Relaxed structures: Im-3m Ta(100) on Fm-3m PbSe(100)

9 cells of Ta(100) on 5 of PbSe(100), with [010] along [01-3]; the film is strained by −1.7% and −1.7% in the plane and +2.5% along its normal. The learned potential PET-MAD placed the film on the substrate, for up to three pairs of terminations. DFT then relaxed up to 6 Å on each side of the interface, with the rest of the substrate held and the rest of the film rigid, and the same atoms of each slab alone.

The interface (Pb40Se40Ta63), relaxed in r2SCAN+rVV10:
143
Lattice="4.3452 8.6904 0 -8.6904 4.3452 0 0 0 48" pbc="T T F"
Pb -2.178 2.171 7.086
Se -4.348 4.338 7.065
Se -0.002 4.338 7.065
Pb -6.523 6.516 7.086
Pb -2.178 6.516 7.086
Pb 2.167 6.516 7.086
Se -4.348 8.683 7.065
Se -0.003 8.683 7.065
Pb -2.178 10.861 7.086
Se -4.348 13.028 7.065
Se -2.177 2.169 9.97
Pb -4.349 4.345 9.963
Pb -0.003 4.345 9.963
Se -6.522 6.514 9.97
Se -2.177 6.514 9.97
Se 2.168 6.514 9.97
Pb -4.349 8.69 9.963
Pb -0.003 8.69 9.963
Pb 4.342 8.69 9.963
Se -2.177 10.859 9.97
Se 0 0 13.172
Pb -2.173 2.173 13.172
Se -4.345 4.345 13.172
Se 0 4.345 13.172
Pb -6.518 6.518 13.172
Pb -2.173 6.518 13.172
Pb 2.173 6.518 13.172
Se -4.345 8.69 13.172
Se 0 8.69 13.172
Pb -2.173 10.863 13.172
Pb 0 0 16.244
Se -2.173 2.173 16.244
Pb -4.345 4.345 16.244
Pb 0 4.345 16.244
Se -6.518 6.518 16.244
Se -2.173 6.518 16.244
Se 2.173 6.518 16.244
Pb -4.345 8.69 16.244
Pb 0 8.69 16.244
Se -2.173 10.863 16.244
Se 0 0 19.317
Pb -2.173 2.173 19.317
Se -4.345 4.345 19.317
Se 0 4.345 19.317
Pb -6.518 6.518 19.317
Pb -2.173 6.518 19.317
Pb 2.173 6.518 19.317
Se -4.345 8.69 19.317
Se 0 8.69 19.317
Pb -2.173 10.863 19.317
Pb 0 0 22.389
Se -2.173 2.173 22.389
Pb -4.345 4.345 22.389
Pb 0 4.345 22.389
Se -6.518 6.518 22.389
Se -2.173 6.518 22.389
Se 2.173 6.518 22.389
Pb -4.345 8.69 22.389
Pb 0 8.69 22.389
Se -2.173 10.863 22.389
Se -4.346 4.316 25.297
Pb -2.18 6.422 25.315
Pb 2.069 6.444 25.302
Pb -2.283 10.84 25.303
Pb -2.174 2.122 25.376
Se -0.01 4.295 25.433
Pb -6.552 6.473 25.409
Se -0.006 8.646 25.436
Se -4.356 8.659 25.371
Se -4.351 13.015 25.428
Pb -0.464 10.838 28.198
Pb 2.925 6.769 28.395
Pb -2.983 7.269 28.417
Se -4.352 4.836 28.831
Se -3.25 10.154 28.801
Pb -6.264 7.973 28.932
Pb -1.899 1.962 29.129
Se -7.75 4.828 29.867
Se -0.679 4.977 29.866
Se 0.6 7.995 29.931
Ta -4.051 8.657 30.942
Ta 0.23 2.78 30.989
Ta -2.945 4.262 30.986
Ta -5.539 5.693 30.969
Ta -2.619 11.329 31.03
Ta 1.57 5.753 31.065
Ta 3.049 8.435 31.061
Ta -1.499 7.158 31.173
Ta 0.032 10.131 31.203
Ta -6.365 7.891 32.647
Ta -2.014 2.066 32.665
Ta -0.624 4.933 32.712
Ta -7.809 4.95 32.708
Ta -4.921 10.739 32.709
Ta -4.944 3.552 32.789
Ta -3.534 6.427 32.77
Ta 0.839 7.873 32.769
Ta -2.064 9.309 32.813
Ta 0.138 2.792 34.344
Ta -2.751 4.224 34.377
Ta -5.697 5.715 34.369
Ta 1.559 5.681 34.35
Ta -1.311 7.114 34.394
Ta -4.245 8.6 34.405
Ta 3.034 8.591 34.361
Ta 0.158 10.039 34.398
Ta -2.775 11.505 34.401
Ta -2.041 2.066 36.069
Ta -4.938 3.515 36.069
Ta -7.834 4.963 36.069
Ta -0.592 4.963 36.069
Ta -3.489 6.412 36.069
Ta -6.386 7.86 36.069
Ta 0.856 7.86 36.069
Ta -2.041 9.308 36.069
Ta -4.938 10.757 36.069
Ta 0.13 2.789 37.78
Ta -2.767 4.238 37.78
Ta -5.664 5.686 37.78
Ta 1.578 5.686 37.78
Ta -1.319 7.135 37.78
Ta -4.216 8.583 37.78
Ta 3.026 8.583 37.78
Ta 0.13 10.032 37.78
Ta -2.767 11.48 37.78
Ta -2.045 2.065 39.471
Ta -4.942 3.513 39.471
Ta -7.839 4.961 39.471
Ta -0.597 4.961 39.471
Ta -3.494 6.41 39.471
Ta -6.391 7.858 39.471
Ta 0.852 7.858 39.471
Ta -2.045 9.307 39.471
Ta -4.942 10.755 39.471
Ta 0.126 2.79 40.964
Ta -2.771 4.239 40.964
Ta -5.668 5.687 40.964
Ta 1.574 5.687 40.964
Ta -1.322 7.135 40.964
Ta -4.219 8.584 40.964
Ta 3.023 8.584 40.964
Ta 0.126 10.032 40.964
Ta -2.771 11.48 40.964

The strained slab of Im-3m Ta(100) alone (Ta63), relaxed in r2SCAN+rVV10:
63
Lattice="4.3452 8.6904 0 -8.6904 4.3452 0 0 0 23.04" pbc="T T F"
Ta 0.129 2.762 6.592
Ta -2.768 4.211 6.592
Ta -5.664 5.659 6.592
Ta 1.577 5.659 6.592
Ta -1.319 7.107 6.592
Ta -4.216 8.556 6.592
Ta 3.026 8.556 6.592
Ta 0.129 10.004 6.592
Ta -2.768 11.453 6.592
Ta -2.043 2.038 8.122
Ta -4.94 3.486 8.122
Ta -7.837 4.935 8.122
Ta -0.595 4.935 8.122
Ta -3.492 6.383 8.122
Ta -6.389 7.832 8.122
Ta 0.853 7.832 8.122
Ta -2.043 9.28 8.122
Ta -4.94 10.729 8.122
Ta 0.129 2.762 9.781
Ta -2.768 4.211 9.781
Ta -5.664 5.659 9.781
Ta 1.578 5.659 9.781
Ta -1.319 7.107 9.781
Ta -4.216 8.556 9.781
Ta 3.026 8.556 9.781
Ta 0.129 10.004 9.781
Ta -2.767 11.453 9.781
Ta -2.043 2.038 11.517
Ta -4.94 3.486 11.517
Ta -7.837 4.934 11.517
Ta -0.595 4.934 11.517
Ta -3.492 6.383 11.517
Ta -6.389 7.831 11.517
Ta 0.853 7.831 11.517
Ta -2.043 9.28 11.517
Ta -4.94 10.728 11.517
Ta 0.127 2.761 13.228
Ta -2.77 4.209 13.228
Ta -5.667 5.658 13.228
Ta 1.575 5.658 13.228
Ta -1.321 7.106 13.228
Ta -4.218 8.554 13.228
Ta 3.024 8.554 13.228
Ta 0.127 10.003 13.228
Ta -2.77 11.451 13.228
Ta -2.048 2.036 14.919
Ta -4.945 3.484 14.919
Ta -7.842 4.933 14.919
Ta -0.6 4.933 14.919
Ta -3.496 6.381 14.919
Ta -6.393 7.83 14.919
Ta 0.849 7.83 14.919
Ta -2.048 9.278 14.919
Ta -4.945 10.726 14.919
Ta 0.123 2.761 16.411
Ta -2.773 4.21 16.411
Ta -5.67 5.658 16.411
Ta 1.572 5.658 16.411
Ta -1.325 7.106 16.411
Ta -4.222 8.555 16.411
Ta 3.02 8.555 16.411
Ta 0.123 10.003 16.411
Ta -2.773 11.452 16.411
